Relaxed surfaces of Th2MnN4 (I4/mmm)

Miller indices refer to the conventional cell with roughly a = 3.8 Å, c = 12.5 Å. A slab's termination, or an adsorbate's site, needn't be the most stable one. Unless it was free, the lattice is the bulk crystal's, which may come from another functional.

A (001) slab (4 Mn, 16 N and 8 Th atoms), relaxed in r2SCAN:
28
Lattice="5.386 0 0 0 5.39 0 0 0 26.1467" pbc="T T F"
N 0.189 0.077 7.777
N 2.508 2.772 7.777
Th 0.066 2.543 8.081
Th 2.632 5.237 8.08
N 3.797 1.086 9.73
N 4.285 3.781 9.73
Mn 2.699 2.681 9.803
Mn 5.384 5.376 9.802
N 1.109 1.572 9.937
N 1.587 4.267 9.937
Th 2.722 0.076 11.682
Th 5.361 2.771 11.682
N 2.827 2.664 12.042
N 5.256 5.359 12.043
N 0.133 2.664 14.076
N 2.563 5.359 14.077
Th 0.028 0.076 14.437
Th 2.667 2.771 14.437
N 3.802 1.572 16.182
N 4.28 4.267 16.182
Mn 0.006 2.681 16.317
Mn 2.69 5.376 16.316
N 1.104 1.086 16.389
N 1.592 3.781 16.389
Th 2.758 2.544 18.038
Th 5.323 5.239 18.039
N 2.882 0.077 18.342
N 5.2 2.772 18.342

A (114) slab (6 Mn, 24 N and 12 Th atoms), relaxed in r2SCAN:
42
Lattice="5.39 0 0 -2.695 8.2478 0 0 0 27.8571" pbc="T T F"
N -0.024 7.37 7.497
Th 2.484 1.277 8.085
N 0.183 1.37 8.543
Mn -0.063 6.541 8.973
N 2.677 2.982 9.596
Th -0.069 3.331 9.796
N -1.405 5.616 9.784
N 1.258 5.592 9.78
Th 2.62 7.746 10.003
N -0.081 8.159 10.086
Mn 2.634 4.691 10.701
N -0.116 1.309 11.56
Th 2.634 1.672 11.781
N 1.27 3.823 11.844
N 3.971 3.85 11.873
Th -0.073 5.974 12.046
N 2.629 6.38 12.241
Mn -0.075 2.947 12.907
N -0.052 7.802 13.586
Th 2.615 8.133 13.824
N 1.272 2.08 13.914
N 3.967 2.106 13.938
Th 2.615 4.301 14.029
N -0.051 4.631 14.267
Mn 2.62 1.238 14.945
N 2.629 6.053 15.612
Th -0.074 6.46 15.807
N 1.276 0.336 15.98
N 3.965 0.363 16.009
Th -0.061 2.514 16.072
N 2.579 2.877 16.293
Mn 2.634 7.742 17.152
N -0.081 4.274 17.766
Th 2.62 4.687 17.85
Th 2.626 0.855 18.057
N -1.405 6.818 18.068
N 1.258 6.841 18.073
N -0.018 1.204 18.257
Mn -0.062 5.893 18.88
N 2.878 2.815 19.311
Th -0.211 2.909 19.768
N -0.021 5.063 20.356

A (103) slab (8 Mn, 32 N and 16 Th atoms, net moment 4 μB), relaxed in r2SCAN:
56
Lattice="7.6198 0 0 1.9007 8.4662 0 0 0 26.8638" pbc="T T F"
N 2.036 7.091 7.868
N 3.822 1.258 8.363
N 7.627 1.404 8.414
Th 1.87 0.091 8.902
Th 5.767 0.122 8.919
N 3.881 5.94 9.167
N 7.591 5.958 9.183
Mn 1.852 6.124 9.192
Mn 5.717 5.994 9.424
Th 3.803 3.2 9.551
Th 7.657 3.273 9.568
N 5.711 4.42 10.453
N 1.94 4.527 10.488
N 1.935 1.74 10.661
N 5.699 1.682 10.684
N 1.886 7.395 10.715
N 5.696 7.408 10.752
Th 3.773 5.904 11.793
Th 7.642 5.903 11.817
Mn 1.913 3.308 12.018
N 3.816 3.331 12.043
Mn 5.719 3.316 12.022
N 7.629 3.32 12.02
Th 3.81 0.742 12.257
Th 7.613 0.747 12.257
N 1.892 2.026 13.426
N 5.734 2.047 13.438
N 1.885 4.938 13.407
N 5.744 4.934 13.395
N 3.782 7.606 13.469
N 7.641 7.602 13.457
Th 3.815 3.331 14.607
Th 7.633 3.327 14.607
N 3.809 0.743 14.821
Mn 1.906 0.757 14.842
Mn 5.712 0.766 14.846
N 7.616 0.754 14.844
Th 1.884 6.637 15.047
Th 5.753 6.636 15.071
N 3.83 5.132 16.112
N 7.64 5.145 16.149
N 5.69 2.333 16.203
N 1.926 2.392 16.18
N 7.587 8.013 16.376
N 3.815 8.12 16.411
Th 7.588 0.8 17.296
Th 3.823 0.873 17.312
Mn 3.809 6.546 17.44
Mn 7.674 6.416 17.672
N 1.935 6.582 17.681
N 5.646 6.6 17.697
Th 1.859 3.951 17.945
Th 5.756 3.983 17.962
N 7.618 2.67 18.45
N 3.804 2.816 18.501
N 7.49 5.449 18.996

A (101) slab (6 Mn, 24 N and 12 Th atoms), relaxed in r2SCAN with the first 14 atoms held:
42
Lattice="6.803 0 0 2.1353 7.3145 0 0 0 25.9283" pbc="T T F"
Mn 4.668 0.617 11.454
N 5.202 2.446 11.454
Mn 5.735 4.275 11.454
N 6.269 6.103 11.454
N 6.633 0.044 12.078
N 7.7 3.701 12.078
Th 3.07 3.067 12.769
Th 4.137 6.724 12.769
N 4.134 0.772 13.276
N 5.202 4.429 13.276
Th 6.266 2.134 13.784
Th 7.333 5.791 13.784
N 1.635 1.5 14.474
N 2.703 5.157 14.474
N 6.282 2.142 7.788
N 7.35 5.8 7.788
Mn 6.047 0.209 7.956
Mn 7.115 3.867 7.956
N 1.889 3.415 8.804
N 2.956 7.072 8.804
Th 4.145 2.759 9.212
Th 5.212 6.416 9.212
N 5.019 0.518 9.443
N 6.087 4.175 9.443
Th 0.582 1.81 10.175
Th 1.65 5.467 10.175
N 2.768 1.172 10.775
N 3.835 4.829 10.775
N 4.108 2.763 15.088
N 5.176 6.42 15.088
Mn 3.555 0.94 15.151
Mn 4.622 4.598 15.151
N 5.52 0.368 15.596
N 6.588 4.025 15.596
Th 1.905 3.405 16.526
Th 2.972 7.063 16.526
N 3.241 1.03 17.06
N 4.309 4.687 17.06
Th 5.21 2.44 17.229
Th 6.277 6.097 17.229
N 7.27 1.841 17.538
N 8.337 5.498 17.538
